Relaxed structures: KRb3Li4Te4

The K and Rb atoms of KRb3Li4Te4 were arranged in different patterns on the sites that they share. All patterns used one cell of 24 atoms with 8 of these sites, and the atoms and the lattice relaxed.

KRb3Li4Te4 (Fmm2), relaxed in HSE06 (our DFT code):
{"group": "Fmm2", "cell": {"a": 9.834, "b": 9.84, "c": 15.812}, "sites": [["K", "4a", 0, 0, 0.9108], ["Li", "8c", 0, 0.2486, 0.2504], ["Li", "8d", 0.2486, 0, 0.2505], ["Rb", "4a", 0, 0, 0.42], ["Rb", "8b", 0.25, 0.25, 0.082], ["Te", "4a", 0, 0, 0.1541], ["Te", "4a", 0, 0, 0.6591], ["Te", "8b", 0.25, 0.25, 0.3451]]}

KRb3Li4Te4 (Fmm2), relaxed in PBEsol (GPAW):
{"group": "Fmm2", "cell": {"a": 9.735, "b": 9.743, "c": 15.636}, "sites": [["K", "4a", 0, 0, 0.9119], ["Li", "8c", 0, 0.2485, 0.2504], ["Li", "8d", 0.2484, 0, 0.2505], ["Rb", "4a", 0, 0, 0.4206], ["Rb", "8b", 0.25, 0.25, 0.0816], ["Te", "4a", 0, 0, 0.1525], ["Te", "4a", 0, 0, 0.6577], ["Te", "8b", 0.25, 0.25, 0.3463]]}

KRb3Li4Te4 (Fmm2), relaxed in r2SCAN (our DFT code):
{"group": "Fmm2", "cell": {"a": 9.858, "b": 9.864, "c": 15.803}, "sites": [["K", "4a", 0, 0, 0.9115], ["Li", "8c", 0, 0.2486, 0.2504], ["Li", "8d", 0.2486, 0, 0.2504], ["Rb", "4a", 0, 0, 0.4208], ["Rb", "8b", 0.25, 0.25, 0.0815], ["Te", "4a", 0, 0, 0.1531], ["Te", "4a", 0, 0, 0.6585], ["Te", "8b", 0.25, 0.25, 0.3457]]}

KRb3Li4Te4 (Fmm2), relaxed in PBEsol+D4 (our DFT code):
{"group": "Fmm2", "cell": {"a": 9.652, "b": 9.661, "c": 15.495}, "sites": [["K", "4a", 0, 0, 0.9127], ["Li", "8c", 0, 0.2485, 0.2503], ["Li", "8d", 0.2484, 0, 0.2504], ["Rb", "4a", 0, 0, 0.4212], ["Rb", "8b", 0.25, 0.25, 0.0811], ["Te", "4a", 0, 0, 0.1522], ["Te", "4a", 0, 0, 0.6577], ["Te", "8b", 0.25, 0.25, 0.3463]]}

KRb3Li4Te4 (P-1), relaxed in PBEsol (GPAW):
{"group": "P-1", "cell": {"a": 9.206, "b": 9.207, "c": 9.743, "alpha": 90.0, "beta": 90.02, "gamma": 116.16}, "sites": [["K", "2i", 0.2884, 0.9628, 0.3755], ["Li", "2i", 0.1233, 0.1246, 0.1253], ["Li", "2i", 0.1259, 0.1248, 0.6247], ["Li", "2i", 0.3745, 0.3732, 0.8732], ["Li", "2i", 0.3748, 0.3759, 0.3768], ["Rb", "2i", 0.2057, 0.5451, 0.6249], ["Rb", "2i", 0.2076, 0.5433, 0.1252], ["Rb", "2i", 0.2948, 0.9561, 0.8749], ["Te", "2i", 0.0282, 0.219, 0.873], ["Te", "2i", 0.0287, 0.2189, 0.3768], ["Te", "2i", 0.4674, 0.2802, 0.1269], ["Te", "2i", 0.4723, 0.2749, 0.6231]]}

KRb3Li4Te4 (P-1), relaxed in r2SCAN (our DFT code):
{"group": "P-1", "cell": {"a": 9.309, "b": 9.312, "c": 9.864, "alpha": 90.0, "beta": 89.97, "gamma": 63.94}, "sites": [["K", "2i", 0.2883, 0.537, 0.1244], ["Li", "2i", 0.1234, 0.3757, 0.3746], ["Li", "2i", 0.1257, 0.3754, 0.8754], ["Li", "2i", 0.3743, 0.1268, 0.6268], ["Li", "2i", 0.3747, 0.1245, 0.1232], ["Rb", "2i", 0.2056, 0.9548, 0.8752], ["Rb", "2i", 0.2075, 0.9567, 0.3748], ["Rb", "2i", 0.295, 0.5441, 0.6251], ["Te", "2i", 0.0288, 0.2818, 0.6271], ["Te", "2i", 0.0292, 0.282, 0.123], ["Te", "2i", 0.4666, 0.2192, 0.373], ["Te", "2i", 0.4717, 0.2247, 0.8771]]}

KRb3Li4Te4 (P-1), relaxed in PBEsol+D4 (our DFT code):
{"group": "P-1", "cell": {"a": 9.122, "b": 9.124, "c": 9.659, "alpha": 90.0, "beta": 89.97, "gamma": 63.87}, "sites": [["K", "2i", 0.2892, 0.5382, 0.1246], ["Li", "2i", 0.1232, 0.3754, 0.3746], ["Li", "2i", 0.126, 0.3753, 0.8754], ["Li", "2i", 0.3746, 0.1269, 0.6269], ["Li", "2i", 0.3748, 0.1241, 0.1231], ["Rb", "2i", 0.2051, 0.9545, 0.875], ["Rb", "2i", 0.207, 0.9563, 0.375], ["Rb", "2i", 0.2953, 0.5446, 0.625], ["Te", "2i", 0.0283, 0.281, 0.627], ["Te", "2i", 0.0286, 0.2811, 0.1231], ["Te", "2i", 0.4674, 0.2198, 0.3731], ["Te", "2i", 0.4726, 0.2254, 0.877]]}

KRb3Li4Te4 (Pmm2), relaxed in HSE06 (our DFT code):
{"group": "Pmm2", "cell": {"a": 4.916, "b": 9.84, "c": 7.905}, "sites": [["K", "1a", 0, 0, 0.6732], ["Li", "1c", 0.5, 0, 0.0003], ["Li", "1d", 0.5, 0.5, 0.9965], ["Li", "2g", 0, 0.248, 0.9984], ["Rb", "1b", 0, 0.5, 0.6628], ["Rb", "2h", 0.5, 0.2493, 0.3353], ["Te", "1a", 0, 0, 0.1908], ["Te", "1b", 0, 0.5, 0.1817], ["Te", "2h", 0.5, 0.2461, 0.8089]]}

KRb3Li4Te4 (Pmm2), relaxed in PBEsol (GPAW):
{"group": "Pmm2", "cell": {"a": 4.867, "b": 9.743, "c": 7.816}, "sites": [["K", "1a", 0, 0, 0.6708], ["Li", "1c", 0.5, 0, 0.0009], ["Li", "1d", 0.5, 0.5, 0.9959], ["Li", "2g", 0, 0.2478, 0.9985], ["Rb", "1b", 0, 0.5, 0.6618], ["Rb", "2h", 0.5, 0.2498, 0.3361], ["Te", "1a", 0, 0, 0.1943], ["Te", "1b", 0, 0.5, 0.1843], ["Te", "2h", 0.5, 0.2461, 0.8065]]}

KRb3Li4Te4 (Pmm2), relaxed in r2SCAN (our DFT code):
{"group": "Pmm2", "cell": {"a": 4.928, "b": 9.865, "c": 7.9}, "sites": [["K", "1a", 0, 0, 0.6713], ["Li", "1c", 0.5, 0, 0.0006], ["Li", "1d", 0.5, 0.5, 0.9963], ["Li", "2g", 0, 0.2477, 0.9985], ["Rb", "1b", 0, 0.5, 0.6615], ["Rb", "2h", 0.5, 0.2496, 0.3363], ["Te", "1a", 0, 0, 0.193], ["Te", "1b", 0, 0.5, 0.1827], ["Te", "2h", 0.5, 0.2458, 0.8077]]}

KRb3Li4Te4 (Pmm2), relaxed in PBEsol+D4 (our DFT code):
{"group": "Pmm2", "cell": {"a": 4.825, "b": 9.659, "c": 7.744}, "sites": [["K", "1a", 0, 0, 0.6691], ["Li", "1c", 0.5, 0, 0.0012], ["Li", "1d", 0.5, 0.5, 0.9957], ["Li", "2g", 0, 0.2476, 0.9986], ["Rb", "1b", 0, 0.5, 0.6606], ["Rb", "2h", 0.5, 0.25, 0.3371], ["Te", "1a", 0, 0, 0.195], ["Te", "1b", 0, 0.5, 0.1842], ["Te", "2h", 0.5, 0.246, 0.8065]]}

KRb3Li4Te4 (Amm2), relaxed in HSE06 (our DFT code):
{"group": "Amm2", "cell": {"a": 4.919, "b": 9.834, "c": 15.819}, "sites": [["K", "2a", 0, 0, 0.9139], ["Li", "2b", 0.5, 0, 0.2524], ["Li", "2b", 0.5, 0, 0.7522], ["Li", "4d", 0, 0.2492, 0.7524], ["Rb", "2a", 0, 0, 0.4205], ["Rb", "4e", 0.5, 0.2487, 0.0839], ["Te", "2a", 0, 0, 0.158], ["Te", "2a", 0, 0, 0.6592], ["Te", "4e", 0.5, 0.2472, 0.8471]]}

KRb3Li4Te4 (Amm2), relaxed in PBEsol (GPAW):
{"group": "Amm2", "cell": {"a": 4.871, "b": 9.736, "c": 15.64}, "sites": [["K", "2a", 0, 0, 0.9151], ["Li", "2b", 0.5, 0, 0.2524], ["Li", "2b", 0.5, 0, 0.7521], ["Li", "4d", 0, 0.2493, 0.7524], ["Rb", "2a", 0, 0, 0.421], ["Rb", "4e", 0.5, 0.2489, 0.0835], ["Te", "2a", 0, 0, 0.1563], ["Te", "2a", 0, 0, 0.6578], ["Te", "4e", 0.5, 0.2474, 0.8483]]}

KRb3Li4Te4 (Amm2), relaxed in r2SCAN (our DFT code):
{"group": "Amm2", "cell": {"a": 4.932, "b": 9.86, "c": 15.807}, "sites": [["K", "2a", 0, 0, 0.9149], ["Li", "2b", 0.5, 0, 0.2522], ["Li", "2b", 0.5, 0, 0.7523], ["Li", "4d", 0, 0.2491, 0.7524], ["Rb", "2a", 0, 0, 0.4211], ["Rb", "4e", 0.5, 0.249, 0.0834], ["Te", "2a", 0, 0, 0.1569], ["Te", "2a", 0, 0, 0.6586], ["Te", "4e", 0.5, 0.2472, 0.8477]]}

KRb3Li4Te4 (Amm2), relaxed in PBEsol+D4 (our DFT code):
{"group": "Amm2", "cell": {"a": 4.83, "b": 9.652, "c": 15.492}, "sites": [["K", "2a", 0, 0, 0.9161], ["Li", "2b", 0.5, 0, 0.2522], ["Li", "2b", 0.5, 0, 0.7522], ["Li", "4d", 0, 0.2493, 0.7524], ["Rb", "2a", 0, 0, 0.4215], ["Rb", "4e", 0.5, 0.2492, 0.083], ["Te", "2a", 0, 0, 0.1559], ["Te", "2a", 0, 0, 0.6578], ["Te", "4e", 0.5, 0.2474, 0.8483]]}
